Relaxed surfaces of ScGaMgO4 (P2/m)

Miller indices refer to the conventional cell with roughly a = 5.7 Å, b = 3.3 Å, c = 8.7 Å, beta = 103.0°. A slab's termination, or an adsorbate's site, needn't be the most stable one. Unless it was free, the lattice is the bulk crystal's, which may come from another functional.

A (001) slab (4 Ga, 4 Mg, 16 O and 4 Sc atoms), relaxed in r2SCAN:
28
Lattice="3.263 0 0 0 5.7099 0 0 0 29.8342" pbc="T T F"
O 0 0.089 7.391
O 1.631 2.775 7.388
Mg 1.631 4.778 7.732
Ga 0 1.87 7.766
O 0 1.941 9.669
O 1.631 4.724 9.729
Sc 1.631 2.863 10.726
Sc 0 5.707 10.683
O 1.631 0.962 11.657
O 0 3.802 11.77
Mg 1.631 0.939 13.637
Ga 0 3.823 13.699
O 1.631 2.896 13.931
O 0 5.649 13.972
O 1.631 0.885 15.903
O 0 3.841 15.862
Ga 0 5.667 16.135
Mg 1.631 2.841 16.197
O 0 5.688 18.064
O 1.631 2.818 18.177
Sc 1.631 0.917 19.108
Sc 0 3.783 19.152
O 1.631 4.766 20.105
O 0 1.84 20.166
Ga 0 1.91 22.068
Mg 1.631 4.713 22.103
O 1.631 1.005 22.446
O 0 3.691 22.443

A (110) slab (8 Ga, 8 Mg, 32 O and 8 Sc atoms), relaxed in r2SCAN:
56
Lattice="6.5765 0 0 -1.6754 8.479 0 0 0 25.002" pbc="T T F"
O 4.895 1.292 7.315
O 1.671 1.097 7.398
Mg 1.629 3.058 7.752
Ga 4.96 3.059 7.921
O 5.015 4.931 7.92
O 1.554 5.021 7.966
Sc 3.301 0.427 8.331
Sc 0.002 0.487 8.379
O -0.005 2.705 8.694
O 3.299 2.862 8.738
Mg 3.273 5.622 8.709
Ga 0.009 5.583 8.752
O -0.021 7.425 9.042
O 3.276 7.589 8.973
O 0.047 0.742 10.43
O 3.286 0.827 10.384
Mg 0.025 2.73 10.603
Ga 3.296 2.76 10.595
O -0.053 4.936 10.589
O 3.347 4.945 10.609
Sc -0.002 8.091 11.094
Sc 3.284 8.108 11.086
O 4.891 2.951 11.475
O 1.715 2.932 11.559
Mg 1.666 5.113 11.624
Ga 4.918 5.079 11.593
O 4.944 6.97 11.917
O 1.636 7.067 11.926
O 1.676 0.549 13.085
O 4.984 0.452 13.077
Ga 1.703 2.441 13.409
Mg 4.954 2.406 13.378
O 4.906 4.587 13.443
O 1.73 4.568 13.527
Sc 1.661 7.891 13.916
Sc 4.948 7.907 13.908
O 0.097 2.583 14.414
O 3.274 2.575 14.393
Mg 0.019 4.789 14.399
Ga 3.325 4.76 14.407
O 3.335 6.692 14.619
O -0.002 6.778 14.572
O 0.065 0.094 15.96
O 1.67 8.41 16.029
Ga 0.035 1.936 16.25
Mg 3.348 1.898 16.293
O 3.321 4.657 16.264
O 0.049 4.814 16.308
Sc 0.043 7.032 16.623
Sc 3.319 7.093 16.671
O 5.067 2.499 17.036
O 1.606 2.588 17.082
Ga 1.661 4.46 17.081
Mg 4.992 4.461 17.25
O 4.95 6.423 17.604
O 1.725 6.227 17.687

A (20-1) slab (8 Ga, 8 Mg, 32 O and 8 Sc atoms), relaxed in r2SCAN:
56
Lattice="3.263 0 0 0 16.9509 0 0 0 25.1406" pbc="T T F"
O 1.631 1.16 7.358
O 0 9.697 7.407
Mg 1.631 3.081 7.799
Ga 0 11.51 7.894
O 0 13.321 7.878
O 1.631 5.104 8.023
Sc 0 0.495 8.35
Sc 1.631 8.911 8.449
O 0 2.814 8.748
Mg 1.631 14.067 8.705
Ga 0 5.631 8.826
O 1.631 11.201 8.763
O 0 7.49 9.025
O 1.631 16.01 9.074
O 0 0.856 10.471
O 1.631 9.212 10.451
Ga 0 2.799 10.575
O 0 4.953 10.579
Mg 1.631 11.193 10.686
O 1.631 13.406 10.699
Sc 1.631 16.589 11.068
Sc 0 8.119 11.241
O 1.631 2.98 11.506
Mg 1.631 5.124 11.691
O 0 11.398 11.653
Ga 0 13.549 11.68
O 0 15.456 11.929
O 1.631 7.067 12.044
O 1.631 0.473 13.097
O 0 9.035 13.212
Mg 1.631 2.417 13.449
Ga 0 10.942 13.46
O 0 13.094 13.487
O 1.631 4.561 13.634
Sc 0 16.372 13.9
Sc 1.631 7.903 14.073
O 1.631 11.086 14.441
Mg 1.631 13.298 14.454
O 0 2.587 14.562
Ga 0 4.741 14.566
O 0 6.685 14.67
O 1.631 15.279 14.689
O 0 0.05 16.116
O 1.631 8.481 16.067
Ga 0 1.909 16.314
O 0 4.726 16.393
Mg 1.631 10.424 16.436
O 1.631 13.29 16.378
Sc 1.631 15.581 16.691
Sc 0 7.045 16.791
O 1.631 2.437 17.118
Ga 0 12.982 17.246
Mg 1.631 4.459 17.342
O 0 11.17 17.263
O 0 14.794 17.733
O 1.631 6.381 17.783
